Relaxed crystal structures

HgIn2S4 (Fd-3m), relaxed in HSE06:
{"group": "Fd-3m", "origin": 2, "cell": {"a": 10.923}, "sites": [["Hg", "8a", 0.125, 0.125, 0.125], ["In", "16d", 0.5, 0.5, 0.5], ["S", "32e", 0.2603, 0.2603, 0.2603]]}

HgGa2S4 (I-4), relaxed in HSE06:
{"group": "I-4", "cell": {"a": 5.601, "c": 10.314}, "sites": [["Hg", "2a", 0, 0, 0], ["Ga", "2b", 0, 0, 0.5], ["Ga", "2c", 0, 0.5, 0.25], ["S", "8g", 0.2668, 0.2741, 0.1352]]}

PbSb2S4 (R-3m), relaxed in HSE06:
{"group": "R-3m", "cell": {"a": 3.971, "c": 41.009}, "sites": [["Pb", "3a", 0, 0, 0], ["Sb", "6c", 0, 0, 0.4216], ["S", "6c", 0, 0, 0.1211], ["S", "6c", 0, 0, 0.2885]]}

PbLa2S4 (I-42d), relaxed in HSE06:
{"group": "I-42d", "cell": {"a": 8.793, "c": 8.751}, "sites": [["Pb", "4a", 0, 0, 0], ["La", "8d", 0.3646, 0.25, 0.125], ["S", "16e", 0.0747, 0.174, 0.3079]]}

MgIn2S4 (Imma), relaxed in HSE06:
{"group": "Imma", "cell": {"a": 7.65, "b": 7.565, "c": 10.712}, "sites": [["Mg", "4a", 0, 0, 0], ["In", "4d", 0.25, 0.25, 0.75], ["In", "4e", 0, 0.25, 0.3847], ["S", "8h", 0, 0.9875, 0.2418], ["S", "8i", 0.2284, 0.25, 0.9914]]}

SrSc2S4 (Cmcm), relaxed in HSE06:
{"group": "Cmcm", "cell": {"a": 3.801, "b": 12.383, "c": 12.875}, "sites": [["Sr", "4c", 0, 0.3896, 0.25], ["Sc", "8f", 0, 0.1351, 0.0674], ["S", "4c", 0, 0.0655, 0.25], ["S", "4b", 0, 0.5, 0], ["S", "8f", 0, 0.232, 0.6097]]}

Ba2ZrS4 (I4/mmm), relaxed in HSE06:
{"group": "I4/mmm", "cell": {"a": 4.972, "c": 15.753}, "sites": [["Zr", "2a", 0, 0, 0], ["Ba", "4e", 0, 0, 0.3583], ["S", "4c", 0, 0.5, 0], ["S", "4e", 0, 0, 0.1629]]}

Ba2HfS4 (I4/mmm), relaxed in HSE06:
{"group": "I4/mmm", "cell": {"a": 4.949, "c": 15.739}, "sites": [["Hf", "2a", 0, 0, 0], ["Ba", "4e", 0, 0, 0.358], ["S", "4c", 0, 0.5, 0], ["S", "4e", 0, 0, 0.1623]]}

ZnSc2S4 (Fd-3m), relaxed in HSE06:
{"group": "Fd-3m", "origin": 2, "cell": {"a": 10.508}, "sites": [["Zn", "8a", 0.125, 0.125, 0.125], ["Sc", "16d", 0.5, 0.5, 0.5], ["S", "32e", 0.2552, 0.2552, 0.2552]]}

MgSc2S4 (Imma), relaxed in HSE06:
{"group": "Imma", "cell": {"a": 7.404, "b": 7.472, "c": 10.203}, "sites": [["Mg", "4b", 0, 0, 0.5], ["Sc", "4a", 0, 0, 0], ["Sc", "4d", 0.25, 0.25, 0.75], ["S", "8h", 0, 0.9871, 0.2492], ["S", "8i", 0.2462, 0.25, 1.0018]]}

Lu2ZnS4 (Fd-3m), relaxed in HSE06:
{"group": "Fd-3m", "origin": 2, "cell": {"a": 10.84}, "sites": [["Zn", "8a", 0.125, 0.125, 0.125], ["Lu", "16d", 0.5, 0.5, 0.5], ["S", "32e", 0.253, 0.253, 0.253]]}
